Relaxed crystal structures

Cu3NbTe3S (R3m), relaxed in r2SCAN+rVV10:
{"group": "R3m", "cell": {"a": 8.118, "c": 10.247}, "sites": [["Cu", "9b", 0.1605, 0.8395, 0], ["Nb", "3a", 0, 0, 0.1706], ["Te", "9b", 0.1777, 0.8223, 0.2546], ["S", "3a", 0, 0, 0.9446]]}

Cu4NbS4Cl (I-4), relaxed in r2SCAN+rVV10:
{"group": "I-4", "cell": {"a": 8.593, "c": 5.156}, "sites": [["Cu", "8g", 0.2948, 0.8881, 0.0059], ["Nb", "2a", 0, 0, 0], ["S", "8g", 0.2046, 0.0949, 0.2436], ["Cl", "2c", 0, 0.5, 0.25]]}

Cu4NbS4Cl (C2), relaxed in r2SCAN+rVV10:
{"group": "C2", "cell": {"a": 19.42, "b": 5.434, "c": 7.588, "beta": 101.57}, "sites": [["Cu", "2a", 0, 0, 0], ["Cu", "2b", 0, -0.0019, 0.5], ["Cu", "4c", 0.1009, 0.5051, 0.802], ["Cu", "4c", 0.2019, 0.0048, 0.1083], ["Cu", "4c", 0.2007, -0.0002, 0.6009], ["Nb", "4c", 0.1026, 0.0039, 0.802], ["S", "4c", 0.003, 0.2483, 0.7513], ["S", "4c", 0.1016, 0.758, 0.051], ["S", "4c", 0.1013, 0.7563, 0.5533], ["S", "4c", 0.2024, 0.2504, 0.8523], ["Cl", "4c", 0.2, 0.2521, 0.3538]]}

Cu4NbS4Cl (P21), relaxed in r2SCAN+rVV10:
{"group": "P2_1", "cell": {"a": 8.466, "b": 5.463, "c": 8.214, "beta": 91.95}, "sites": [["Nb", "2a", 0.7454, 0, 0.7352], ["Cu", "2a", 0.7468, 0.4992, 0.7493], ["Cu", "2a", 0.0519, 0.9953, 0.6478], ["Cu", "2a", 0.4503, 0.0179, 0.854], ["Cu", "2a", 0.8544, 0.0033, 0.0536], ["S", "2a", 0.9501, 0.2435, 0.8489], ["S", "2a", 0.5451, 0.2534, 0.6501], ["S", "2a", 0.8533, 0.7426, 0.5476], ["S", "2a", 0.6523, 0.7601, 0.949], ["Cl", "2a", 0.2533, 0.7517, 0.7514]]}

Cu4NbS4Cl (C2), relaxed in r2SCAN+rVV10:
{"group": "C2", "cell": {"a": 5.425, "b": 26.644, "c": 5.422, "beta": 90.29}, "sites": [["Nb", "2a", 0, 0, 0], ["Nb", "2a", 0, 0.2047, 0], ["Cu", "2a", 0, 0.5002, 0], ["Cu", "2a", 0, 0.7034, 0], ["Cu", "2a", 0, 0.1023, 0], ["Cu", "2a", 0, 0.9001, 0], ["Cu", "2a", 0, 0.3055, 0], ["Cu", "2b", 0, -0.0001, 0.5], ["Cu", "2b", 0, 0.2033, 0.5], ["Cu", "2b", 0, 0.8006, 0.5], ["S", "4c", 0.2468, 0.0504, 0.2472], ["S", "4c", 0.2461, 0.9499, 0.7546], ["S", "4c", 0.2445, 0.1541, 0.7556], ["S", "4c", 0.2499, 0.2545, 0.25], ["Cl", "4c", 0.2532, 0.3507, 0.7436]]}

Cu4NbS4Cl (Ima2), relaxed in r2SCAN+rVV10:
{"group": "Ima2", "cell": {"a": 7.385, "b": 17.888, "c": 5.661}, "sites": [["Cu", "4a", 0, 0, 0], ["Cu", "4b", 0.25, 0.0988, 0.5082], ["Cu", "8c", -0.011, 0.2265, -0.1795], ["Nb", "4b", 0.25, 0.1158, 0.0028], ["S", "4b", 0.25, 0.0063, 0.233], ["S", "4b", 0.25, 0.2079, 0.3002], ["S", "8c", -0.0011, 0.1029, 0.7543], ["Cl", "4b", 0.25, 0.8022, 0.2477]]}
